Relaxed crystal structures

IrZn15 (P-6m2), relaxed in r2SCAN:
{"group": "P-6m2", "cell": {"a": 5.46, "c": 8.62}, "sites": [["Ir", "1a", 0, 0, 0], ["Zn", "1b", 0, 0, 0.5], ["Zn", "2h", "1/3", "2/3", 0.2584], ["Zn", "3j", 0.4966, 0.5034, 0], ["Zn", "3k", 0.5014, 0.4986, 0.5], ["Zn", "6n", 0.8339, 0.1661, 0.2476]]}

Zn36C (P-3m1), no spin, relaxed in r2SCAN:
{"group": "P-3m1", "cell": {"a": 7.868, "c": 9.943}, "sites": [["C", "1a", 0, 0, 0], ["Zn", "6i", 0.1167, 0.8833, 0.1359], ["Zn", "6i", 0.4442, 0.5558, 0.1124], ["Zn", "6i", 0.7759, 0.2241, 0.1468], ["Zn", "6i", 0.8893, 0.1107, 0.3772], ["Zn", "6i", 0.5552, 0.4448, 0.3831], ["Zn", "6i", 0.2229, 0.7771, 0.3772]]}

IrZn15 (P-6m2), relaxed in revTPSS:
{"group": "P-6m2", "cell": {"a": 5.405, "c": 8.585}, "sites": [["Ir", "1a", 0, 0, 0], ["Zn", "1b", 0, 0, 0.5], ["Zn", "2h", "1/3", "2/3", 0.2569], ["Zn", "3j", 0.4974, 0.5026, 0], ["Zn", "3k", 0.501, 0.499, 0.5], ["Zn", "6n", 0.8337, 0.1663, 0.2485]]}
